Relaxed surfaces of W2Si (P4/nmm)

Miller indices refer to the conventional cell with roughly a = 3.2 Å, c = 8.6 Å. A slab's termination, or an adsorbate's site, needn't be the most stable one. Unless it was free, the lattice is the bulk crystal's, which may come from another functional.

A (001) slab (2 Si and 4 W atoms), relaxed in RPBE:
6
Lattice="3.2133 0 0 0 3.2133 0 0 0 22.0999" pbc="T T F"
Si 0.803 0.803 7.45
W 2.41 2.41 8.69
W 0.803 0.803 10.252
W 2.41 2.41 11.848
W 0.803 0.803 13.41
Si 2.41 2.41 14.65

A (001) slab with H2O added as an adsorbate (2 H, 1 O, 8 Si and 16 W atoms), relaxed in RPBE with the first 12 atoms held:
27
Lattice="6.4266 0 0 0 6.4266 0 0 0 22.0999" pbc="T T F"
Si 0.803 0.803 6.2
Si 4.017 0.803 6.2
Si 0.803 4.017 6.2
Si 4.017 4.017 6.2
W 2.41 2.41 7.44
W 5.623 2.41 7.44
W 2.41 5.623 7.44
W 5.623 5.623 7.44
W 0.803 0.803 9.002
W 4.017 0.803 9.002
W 0.803 4.017 9.002
W 4.017 4.017 9.002
W 2.41 2.41 10.607
W 5.623 2.41 10.604
W 2.41 5.623 10.601
W 5.623 5.623 10.608
W 0.804 0.803 12.157
W 4.016 0.803 12.157
W 0.804 4.017 12.157
W 4.016 4.017 12.157
Si 2.41 2.41 13.414
Si 5.622 2.41 13.405
Si 2.41 5.623 13.399
Si 5.623 5.623 13.415
H 1.041 4.862 17.374
O 1.642 5.623 17.38
H 1.041 6.385 17.374

A (001) slab with H2O added as an adsorbate (2 H, 1 O, 8 Si and 16 W atoms), relaxed in RPBE with the first 12 atoms held:
27
Lattice="6.4266 0 0 0 6.4266 0 0 0 22.0999" pbc="T T F"
Si 0.803 0.803 6.2
Si 4.017 0.803 6.2
Si 0.803 4.017 6.2
Si 4.017 4.017 6.2
W 2.41 2.41 7.44
W 5.623 2.41 7.44
W 2.41 5.623 7.44
W 5.623 5.623 7.44
W 0.803 0.803 9.002
W 4.017 0.803 9.002
W 0.803 4.017 9.002
W 4.017 4.017 9.002
W 2.41 2.41 10.601
W 5.623 2.41 10.61
W 2.41 5.623 10.607
W 5.623 5.623 10.603
W 0.804 0.803 12.157
W 4.015 0.803 12.156
W 0.804 4.016 12.157
W 4.016 4.017 12.156
Si 2.411 2.41 13.396
Si 5.622 2.41 13.422
Si 2.41 5.624 13.415
Si 5.623 5.623 13.402
H 0.493 1.96 16.801
O 1.306 1.972 17.331
H 1.267 1.138 17.827

A (001) slab with NH3 added as an adsorbate (3 H, 1 N, 8 Si and 16 W atoms), relaxed in RPBE with the first 12 atoms held:
28
Lattice="6.4266 0 0 0 6.4266 0 0 0 22.0999" pbc="T T F"
Si 0.803 0.803 6.2
Si 4.017 0.803 6.2
Si 0.803 4.017 6.2
Si 4.017 4.017 6.2
W 2.41 2.41 7.44
W 5.623 2.41 7.44
W 2.41 5.623 7.44
W 5.623 5.623 7.44
W 0.803 0.803 9.002
W 4.017 0.803 9.002
W 0.803 4.017 9.002
W 4.017 4.017 9.002
W 2.409 2.41 10.639
W 5.624 2.41 10.552
W 2.411 5.625 10.589
W 5.623 5.623 10.639
W 0.792 0.813 12.157
W 4.029 0.815 12.157
W 0.793 4.008 12.156
W 4.027 4.006 12.155
Si 5.625 2.414 13.351
Si 2.412 5.624 13.367
Si 2.41 2.408 13.557
Si 5.62 5.624 13.56
N 5.678 2.475 15.379
H 0.198 2.219 15.678
H 5.479 3.441 15.663
H 4.99 1.836 15.786

A (001) slab with NH3 added as an adsorbate (3 H, 1 N, 8 Si and 16 W atoms), relaxed in RPBE with the first 12 atoms held:
28
Lattice="6.4266 0 0 0 6.4266 0 0 0 22.0999" pbc="T T F"
Si 0.803 0.803 6.2
Si 4.017 0.803 6.2
Si 0.803 4.017 6.2
Si 4.017 4.017 6.2
W 2.41 2.41 7.44
W 5.623 2.41 7.44
W 2.41 5.623 7.44
W 5.623 5.623 7.44
W 0.803 0.803 9.002
W 4.017 0.803 9.002
W 0.803 4.017 9.002
W 4.017 4.017 9.002
W 2.41 2.409 10.606
W 5.623 2.409 10.606
W 2.41 5.624 10.605
W 5.623 5.624 10.605
W 0.803 0.803 12.157
W 4.017 0.802 12.158
W 0.803 4.017 12.155
W 4.017 4.017 12.157
Si 2.41 2.411 13.41
Si 5.624 2.411 13.41
Si 2.409 5.622 13.407
Si 5.625 5.622 13.407
H 1.617 0.763 17.217
H 6.416 0.763 17.217
N 0.803 0.288 17.616
H 0.803 0.532 18.609
